Relaxed point defects in Er2GeI2 (R-3m)

Each is one defect in a periodic cell, named by the atoms that it adds and removes. Nearby atoms may have rearranged, and its site needn't be the most stable one. Unless it was free, the lattice is the bulk crystal's, which may come from another functional.

Ge in place of one Er atom (Er19Ge11I20, charge -1), loosely relaxed in r2SCAN+rVV10:
50
Lattice="10.4093 -3.6059 0 -4.1637 2.4039 -10.4598 0 14.4235 0" pbc="T T T"
Ge 2.07 6.027 -10.458
Ge 6.213 6.005 -10.458
Ge 4.149 9.648 -10.454
Ge -4.145 2.404 -10.448
Ge -2.093 5.998 -10.438
Ge -0.016 9.644 -10.45
Ge 2.08 1.203 -9.371
Er 6.224 1.175 -8.885
Er 0.029 4.812 -8.893
Er 4.111 4.807 -8.894
Er -2.111 8.417 -8.942
Er 2.068 8.447 -8.935
Er 6.226 8.419 -8.945
Er -0.024 12.077 -8.893
Er 4.175 12.081 -8.892
Er -2.051 15.599 -8.887
I -0.032 7.278 -6.953
I -2.127 10.807 -6.955
I 4.265 -0.036 -6.895
I -2.053 3.62 -6.936
I 6.229 3.631 -6.942
I 2.076 3.767 -6.899
I 4.155 7.271 -6.947
I 6.218 10.807 -6.948
I 2.061 10.852 -6.947
I -0.115 14.375 -6.89
I 6.262 -1.209 -3.508
I 0.029 2.377 -3.517
I 4.172 2.422 -3.516
I 8.324 2.415 -3.519
I 2.053 6.005 -3.491
I 6.234 6.023 -3.497
I -0.012 9.613 -3.515
I 4.139 9.606 -3.517
I 8.321 9.596 -3.51
I 2.075 13.209 -3.523
Er 8.341 -2.401 -1.533
Er 2.112 1.193 -1.518
Er 6.242 1.205 -1.529
Er -0.031 4.78 -1.513
Er 4.141 4.821 -1.51
Er 8.312 4.831 -1.515
Er 2.059 8.42 -1.516
Er 6.23 8.462 -1.509
Er -0.005 12.04 -1.523
Er 4.164 12.038 -1.539
Ge 4.174 0 -0.025
Ge 8.311 -0.007 -0.018
Ge 2.074 10.828 -0.006
Ge 6.242 10.848 -0.035

Er in place of one I atom (Er21Ge10I19, charge +2), loosely relaxed in r2SCAN+rVV10:
50
Lattice="10.4093 -3.6059 0 -4.1637 2.4039 -10.4598 0 14.4235 0" pbc="T T T"
Ge -2.065 6.002 -10.457
Ge 4.182 9.603 -10.452
Ge -0.026 2.426 -10.442
Ge 4.155 2.396 -10.424
Ge 2.077 13.22 -10.425
Ge 6.22 13.226 -10.427
Er 2.011 1.238 -8.959
Er 6.256 1.238 -8.967
Er 0.073 4.868 -8.967
Er 6.256 8.324 -8.984
Er 4.127 11.983 -8.96
Er -2.078 15.596 -8.964
Er 4.168 4.809 -8.921
Er -2.07 8.408 -8.929
Er 2.089 8.405 -8.934
Er -0.009 12.001 -8.914
I 2.057 3.61 -6.943
I 6.246 3.6 -6.945
I -0.007 7.201 -6.945
I 4.183 7.243 -6.949
I -2.104 10.84 -6.947
I 2.087 10.827 -6.934
I -0.004 14.436 -6.943
I 4.176 0.006 -6.811
I -2.129 3.569 -6.803
I 6.256 10.894 -6.777
Er 6.203 -1.147 -4.842
I 4.185 2.335 -3.512
I 8.297 2.322 -3.534
I -0.052 2.353 -3.51
I 2.078 5.975 -3.517
I 6.266 6.007 -3.512
I 0.015 9.608 -3.522
I 4.2 9.66 -3.504
I 8.334 9.659 -3.5
I 2.136 13.204 -3.516
Er 8.347 4.807 -1.557
Er 8.28 -2.388 -1.502
Er 2.07 1.196 -1.507
Er 6.252 1.158 -1.535
Er -0.003 4.774 -1.532
Er 4.181 4.825 -1.547
Er 2.082 8.387 -1.547
Er 6.253 8.415 -1.517
Er 0.009 12.007 -1.518
Er 4.202 12.038 -1.529
Ge 6.27 3.591 -0.039
Ge 0.002 7.181 -0.028
Ge 4.167 7.209 -0.005
Ge 2.097 10.82 -0.002

Er in place of one I atom (Er21Ge10I19, charge +4), relaxed in r2SCAN+rVV10:
50
Lattice="10.4093 -3.6059 0 -4.1637 2.4039 -10.4598 0 14.4235 0" pbc="T T T"
Ge 4.148 2.398 -10.452
Ge 4.179 9.596 -10.452
Ge -0.029 2.419 -10.449
Ge -2.124 13.19 -10.446
Ge 2.064 13.24 -10.449
Ge 6.256 13.186 -10.39
Er 2.002 1.248 -8.951
Er 6.271 1.25 -8.972
Er 4.104 11.978 -8.95
Er 4.182 4.804 -8.875
Er 0.092 4.89 -8.948
Er 6.231 8.276 -8.937
Er -2.063 8.389 -8.901
Er 2.079 8.438 -8.859
Er -0.028 11.995 -8.875
Er -2.061 15.573 -8.935
I 2.059 3.611 -6.927
I 6.244 3.588 -6.932
I -0.009 7.21 -6.913
I 4.17 7.234 -6.914
I -2.113 10.829 -6.922
I 2.079 10.858 -6.908
I -0.007 14.445 -6.922
I 4.157 0.023 -6.804
I -2.081 3.6 -6.808
I 6.222 10.865 -6.76
Er 6.233 -1.136 -5.113
I 0.02 9.61 -3.553
I -0.084 2.335 -3.525
I 4.216 2.306 -3.532
I 8.262 2.269 -3.541
I 2.094 5.965 -3.543
I 6.271 6.02 -3.534
I 4.205 9.693 -3.522
I 8.324 9.685 -3.514
I 2.171 13.189 -3.52
Er 0.011 4.768 -1.571
Er 4.187 4.845 -1.576
Er 8.357 4.81 -1.611
Er 2.08 8.372 -1.595
Er 6.24 8.43 -1.56
Er -0.006 12 -1.565
Er 2.086 1.196 -1.536
Er 6.231 1.283 -1.456
Er 4.099 11.983 -1.467
Er 8.385 -2.443 -1.431
Ge 2.115 3.594 -0.005
Ge 6.301 3.658 -0.001
Ge 0.004 7.175 -0.038
Ge 4.177 7.223 0

Er in place of one I atom (Er21Ge10I19, charge +3, atomic moments summing to 0.6 μB), relaxed in r2SCAN+rVV10:
50
Lattice="10.4093 -3.6059 0 -4.1637 2.4039 -10.4598 0 14.4235 0" pbc="T T T"
Ge -0.024 2.425 -10.453
Ge 4.147 2.393 -10.451
Ge 4.183 9.601 -10.445
Ge -2.103 13.197 -10.43
Ge 2.076 13.23 -10.435
Ge 6.258 13.205 -10.395
Er 2.005 1.248 -8.959
Er 6.263 1.253 -8.971
Er 0.081 4.889 -8.96
Er 6.233 8.29 -8.958
Er 4.123 11.975 -8.957
Er 4.171 4.812 -8.907
Er -2.067 8.404 -8.915
Er 2.089 8.429 -8.899
Er -0.017 11.991 -8.891
Er -2.058 15.578 -8.947
I 2.054 3.615 -6.939
I 6.238 3.599 -6.939
I -0.005 7.208 -6.926
I 4.172 7.233 -6.926
I -2.107 10.831 -6.928
I 2.088 10.842 -6.918
I -0.004 14.444 -6.93
I 4.138 0.033 -6.819
I -2.101 3.594 -6.803
I 6.242 10.875 -6.753
Er 6.196 -1.12 -5.078
I -0.08 2.34 -3.521
I 4.21 2.304 -3.535
I 8.273 2.289 -3.544
I 2.091 5.968 -3.534
I 6.267 6.011 -3.527
I 0.017 9.605 -3.532
I 4.212 9.682 -3.515
I 8.336 9.664 -3.506
I 2.179 13.196 -3.522
Er 0.004 4.78 -1.561
Er 4.186 4.838 -1.563
Er 8.35 4.811 -1.574
Er 2.082 8.376 -1.561
Er 2.079 1.2 -1.528
Er 6.248 1.263 -1.478
Er 6.247 8.411 -1.534
Er 0.004 11.994 -1.527
Er 4.115 11.985 -1.463
Er 8.366 -2.446 -1.445
Ge 2.101 3.598 -0.005
Ge 6.274 3.635 -0.014
Ge 0 7.175 -0.031
Ge 4.17 7.209 -0.002

Er in place of one Ge atom (Er21Ge9I20, charge +3, atomic moments summing to 1.5 μB), loosely relaxed in r2SCAN+rVV10:
50
Lattice="10.4093 -3.6059 0 -4.1637 2.4039 -10.4598 0 14.4235 0" pbc="T T T"
Ge 0.035 9.671 -10.451
Ge -0.097 2.443 -10.44
Ge 4.163 2.49 -10.423
Ge 2.081 6.044 -10.44
Ge -2.097 6.088 -10.443
Ge 2.111 13.295 -10.425
Er 6.25 1.173 -8.983
Er 2.127 8.465 -8.95
Er -0.042 12.083 -8.957
Er 2.094 1.277 -8.891
Er -0.023 4.844 -8.906
Er 4.189 4.881 -8.877
Er -2.097 8.488 -8.913
Er 6.239 8.468 -8.947
Er 3.964 12.066 -8.666
Er -1.895 15.639 -8.631
I 0.012 7.228 -7.057
I 6.253 3.595 -6.978
I -2.093 10.914 -6.955
I 4.175 0.082 -6.894
I -2.114 3.686 -6.9
I 2.08 3.676 -6.939
I 4.153 7.307 -6.945
I 1.953 10.823 -6.875
I 6.23 10.873 -6.905
I 0.099 14.414 -6.826
I 0.035 8.971 -3.93
I 6.181 -1.169 -3.552
I 4.213 2.436 -3.568
I 8.267 2.344 -3.521
I -0.014 2.456 -3.529
I 2.158 5.962 -3.537
I 6.292 6.069 -3.516
I 4.179 9.667 -3.513
I 8.52 9.683 -3.355
I 1.898 13.272 -3.342
Er 0.004 11.099 -2.159
Er 8.22 -2.154 -1.562
Er 2.185 1.465 -1.591
Er 8.248 4.722 -1.554
Er 0 4.861 -1.557
Er 2.17 8.332 -1.56
Er 6.21 1.241 -1.519
Er 4.196 4.857 -1.54
Er 6.259 8.506 -1.534
Er 4.167 12.085 -1.518
Er 0.008 13.365 -0.616
Ge 8.451 7.403 -0.072
Ge 1.965 10.988 -0.071
Ge 0.006 7.293 -0.04

Er in place of one Ge atom (Er21Ge9I20, charge +5), relaxed in r2SCAN+rVV10:
50
Lattice="10.4093 -3.6059 0 -4.1637 2.4039 -10.4598 0 14.4235 0" pbc="T T T"
Ge 4.157 2.31 -10.424
Ge 6.21 5.98 -10.446
Ge -0.035 9.613 -10.449
Ge 4.102 9.579 -10.412
Ge -2.171 13.222 -10.407
Ge 2.012 13.206 -10.406
Er -2.079 8.422 -8.953
Er 2.006 1.196 -8.897
Er -0.041 4.772 -8.933
Er 4.098 4.856 -8.892
Er 2.016 8.388 -8.851
Er 4.129 11.991 -8.906
Er 6.166 8.351 -8.84
Er -0.037 11.951 -8.841
Er 6.133 1.474 -8.598
Er -1.956 15.362 -8.619
I -2.191 3.542 -6.99
I -0.086 7.16 -6.96
I 4.089 -0.017 -6.923
I 2.003 3.586 -6.942
I 6.264 3.832 -6.916
I 4.069 7.2 -6.892
I -2.114 10.795 -6.918
I 2.089 10.841 -6.921
I 6.172 10.807 -6.889
I 0.07 14.346 -6.79
I 4.77 2.727 -3.911
I 6.086 -1.179 -3.564
I -0.006 9.494 -3.601
I 8.422 2.305 -3.545
I 2.087 5.914 -3.518
I 6.294 6.085 -3.518
I 4.114 9.601 -3.503
I 8.368 9.635 -3.414
I 0.034 2.19 -3.321
I 1.923 13.317 -3.348
Er 2.879 1.592 -2.272
Er 7.95 -2.362 -1.61
Er 8.299 4.76 -1.553
Er 4.217 4.92 -1.56
Er 2.043 8.355 -1.563
Er -0.132 11.663 -1.594
Er 6.371 1.202 -1.543
Er -0.011 4.803 -1.522
Er 6.21 8.414 -1.529
Er 4.048 11.95 -1.511
Er 0.904 0.593 -0.527
Ge 3.902 0.004 -0.081
Ge 1.978 3.348 -0.083
Ge 6.184 3.569 -0.031

Er in place of one Ge atom (Er21Ge9I20, charge +7), relaxed in r2SCAN+rVV10:
50
Lattice="10.4093 -3.6059 0 -4.1637 2.4039 -10.4598 0 14.4235 0" pbc="T T T"
Ge 4.214 2.289 -10.414
Ge -4.126 9.54 -10.4
Ge -0.009 9.603 -10.387
Ge 4.101 9.583 -10.396
Ge -2.199 13.316 -10.414
Ge 1.946 13.289 -10.419
Ge 2.091 5.973 -10.332
Er 4.113 11.998 -8.918
Er 2.135 1.154 -8.807
Er 4.221 4.807 -8.806
Er 2.07 8.42 -8.758
Er 6.165 8.382 -8.81
Er -2.029 8.609 -8.76
Er -0.061 12.036 -8.829
Er 6.205 1.226 -8.679
Er 0.099 4.852 -8.678
Er -2.146 15.518 -8.658
I 6.378 3.623 -6.956
I 4.118 -0.042 -6.878
I -2.109 3.588 -6.851
I -0.056 7.211 -6.853
I 6.125 10.842 -6.865
I 2.073 10.898 -6.913
I -0.015 14.464 -6.879
I 2.096 3.536 -6.846
I 4.141 7.179 -6.832
I -2.107 10.902 -6.827
I 4.927 2.821 -3.84
I 5.936 -1.045 -3.569
I 0.012 9.352 -3.615
I 1.82 13.124 -3.569
I -0.174 2.254 -3.504
I 4.12 9.662 -3.467
I 8.504 2.268 -3.429
I 2.155 5.866 -3.447
I 6.343 6.112 -3.445
I 8.382 9.686 -3.36
Er 2.666 1.496 -2.926
Er 7.803 -2.268 -1.685
Er -0.181 11.522 -1.677
Er 6.318 1.29 -1.482
Er 0.082 4.707 -1.482
Er 8.326 4.711 -1.497
Er 4.285 4.855 -1.48
Er 2.095 8.33 -1.536
Er 6.185 8.431 -1.508
Er 3.95 12.039 -1.547
Er 0.703 0.405 -0.874
Ge 3.551 0.44 -0.296
Ge 2.189 2.815 -0.292

Er in place of one Ge atom (Er21Ge9I20, charge +4, atomic moments summing to 0.8 μB), loosely relaxed in r2SCAN+rVV10:
50
Lattice="10.4093 -3.6059 0 -4.1637 2.4039 -10.4598 0 14.4235 0" pbc="T T T"
Ge -2.106 6.087 -10.457
Ge 0.044 9.669 -10.454
Ge -0.131 2.43 -10.44
Ge 4.156 2.494 -10.437
Ge 2.08 6.033 -10.439
Ge 2.18 13.295 -10.441
Er -0.041 12.071 -8.97
Er 6.249 1.225 -8.946
Er 2.113 1.283 -8.888
Er -0.037 4.84 -8.908
Er 4.186 4.888 -8.87
Er 2.121 8.45 -8.943
Er -2.092 8.485 -8.911
Er 6.239 8.457 -8.942
Er 3.921 12.041 -8.588
Er -1.863 15.621 -8.595
I 6.257 3.618 -6.969
I 0.012 7.229 -7.044
I -2.081 10.92 -6.962
I 4.163 0.089 -6.875
I -2.124 3.689 -6.892
I 2.079 3.682 -6.942
I 4.166 7.313 -6.939
I 6.236 10.881 -6.918
I 1.908 10.796 -6.841
I 0.126 14.399 -6.825
I 0.053 8.962 -3.951
I 6.172 -1.146 -3.579
I 4.205 2.448 -3.586
I 8.25 2.338 -3.525
I -0.003 2.48 -3.545
I 2.18 5.929 -3.54
I 6.302 6.074 -3.525
I 4.186 9.668 -3.518
I 8.531 9.677 -3.342
I 1.902 13.271 -3.337
Er -0.015 11.094 -2.191
Er 8.216 -2.113 -1.618
Er 2.181 1.47 -1.622
Er 8.245 4.708 -1.554
Er 0.006 4.876 -1.57
Er 2.171 8.316 -1.573
Er 6.192 1.248 -1.532
Er 4.211 4.849 -1.547
Er 6.266 8.491 -1.541
Er 4.172 12.079 -1.536
Er -0.05 13.358 -0.535
Ge 8.461 7.41 -0.063
Ge 1.966 11.002 -0.07
Ge 0.007 7.296 -0.04

Er in place of one Ge atom (Er21Ge9I20, charge +6, atomic moments summing to 0.8 μB), relaxed in r2SCAN+rVV10:
50
Lattice="10.4093 -3.6059 0 -4.1637 2.4039 -10.4598 0 14.4235 0" pbc="T T T"
Ge 4.201 2.303 -10.405
Ge -4.121 9.534 -10.399
Ge -0.015 9.6 -10.387
Ge 4.089 9.567 -10.393
Ge -2.21 13.332 -10.416
Ge 1.925 13.296 -10.405
Ge 2.087 5.973 -10.333
Er 4.104 12.003 -8.95
Er 2.127 1.176 -8.806
Er 4.219 4.798 -8.814
Er 2.06 8.412 -8.769
Er 6.172 8.386 -8.823
Er -2.026 8.585 -8.765
Er -0.075 12.041 -8.837
Er 6.244 1.198 -8.723
Er 0.089 4.849 -8.691
Er -2.124 15.579 -8.682
I 6.379 3.608 -6.982
I 4.136 -0.036 -6.898
I 2.071 10.901 -6.927
I 6.135 10.869 -6.899
I -0.019 14.47 -6.883
I -2.084 3.613 -6.827
I 2.1 3.551 -6.834
I -0.047 7.212 -6.842
I 4.145 7.183 -6.841
I -2.108 10.893 -6.832
I 4.956 2.824 -3.83
I 5.97 -1.074 -3.556
I 0.008 9.354 -3.606
I 1.817 13.131 -3.552
I -0.179 2.234 -3.483
I 4.116 9.676 -3.451
I 8.515 2.263 -3.411
I 2.149 5.886 -3.444
I 6.344 6.121 -3.437
I 8.352 9.677 -3.377
Er 2.674 1.519 -2.899
Er -0.203 11.531 -1.674
Er 7.827 -2.288 -1.639
Er 6.293 1.283 -1.482
Er 0.095 4.682 -1.47
Er 8.321 4.704 -1.49
Er 4.273 4.826 -1.486
Er 2.094 8.34 -1.522
Er 6.178 8.433 -1.496
Er 3.951 12.079 -1.527
Er 0.671 0.331 -0.913
Ge 3.561 0.44 -0.287
Ge 2.196 2.803 -0.302
